Relaxed point defects in Ti4BN2 (C2/m)

Each is one defect in a periodic cell, named by the atoms that it adds and removes. Nearby atoms may have rearranged, and its site needn't be the most stable one. Unless it was free, the lattice is the bulk crystal's, which may come from another functional.

One N vacancy (B10N19Ti40), relaxed in r2SCAN:
69
Lattice="-4.2226 7.645 -5.14 -4.2226 -7.645 -5.14 -10.2532 0 -0.0503" pbc="T T T"
B -8.444 0 -10.259
Ti -15.027 0 -9.715
N -16.394 -1.526 -9.031
N -11.259 0 -9.01
N -16.394 1.526 -9.031
Ti -12.514 -1.524 -8.387
Ti -7.397 0 -8.376
Ti -12.514 1.524 -8.387
Ti -15.463 -1.565 -7.151
Ti -15.463 1.565 -7.151
Ti -15.547 -4.57 -7.105
Ti -10.412 -3.055 -7.079
Ti -10.418 0 -7.085
Ti -10.412 3.055 -7.079
Ti -15.547 4.57 -7.105
N -11.672 -4.582 -6.459
N -11.659 -1.529 -6.464
N -11.659 1.529 -6.464
N -11.672 4.582 -6.459
N -6.554 -3.07 -6.432
N -6.554 3.07 -6.432
Ti -13.052 -6.117 -5.77
Ti -13.045 -3.052 -5.768
Ti -13.037 0 -5.768
Ti -13.045 3.052 -5.768
Ti -13.052 6.117 -5.77
Ti -7.914 -4.604 -5.746
Ti -7.927 -1.617 -5.742
Ti -7.927 1.617 -5.742
Ti -7.914 4.604 -5.746
B -9.36 -6.119 -5.164
B -9.351 -3.063 -5.151
B -9.292 0 -5.229
B -9.351 3.063 -5.151
B -9.36 6.119 -5.164
B -4.226 -4.584 -5.135
B -4.233 -1.518 -5.148
B -4.233 1.518 -5.148
B -4.226 4.584 -5.135
Ti -5.667 -6.108 -4.564
Ti -10.799 -4.588 -4.586
Ti -5.659 -3.043 -4.563
Ti -10.784 -1.52 -4.579
Ti -10.784 1.52 -4.579
Ti -5.659 3.043 -4.563
Ti -10.799 4.588 -4.586
Ti -5.667 6.108 -4.564
Ti -5.61 0 -4.468
N -7.036 -4.593 -3.861
N -12.158 -3.055 -3.895
N -7.035 -1.54 -3.869
N -12.141 0 -3.896
N -7.035 1.54 -3.869
N -12.158 3.055 -3.895
N -7.036 4.593 -3.861
Ti -8.275 0 -3.285
Ti -3.149 -4.59 -3.22
Ti -8.289 -3.072 -3.24
Ti -3.158 -1.527 -3.228
Ti -3.158 1.527 -3.228
Ti -8.289 3.072 -3.24
Ti -3.149 4.59 -3.22
Ti -11.317 0 -1.957
Ti -6.205 -1.529 -1.935
Ti -6.205 1.529 -1.935
N -2.319 -1.524 -1.302
N -7.454 0 -1.328
N -2.319 1.524 -1.302
Ti -3.703 0 -0.612
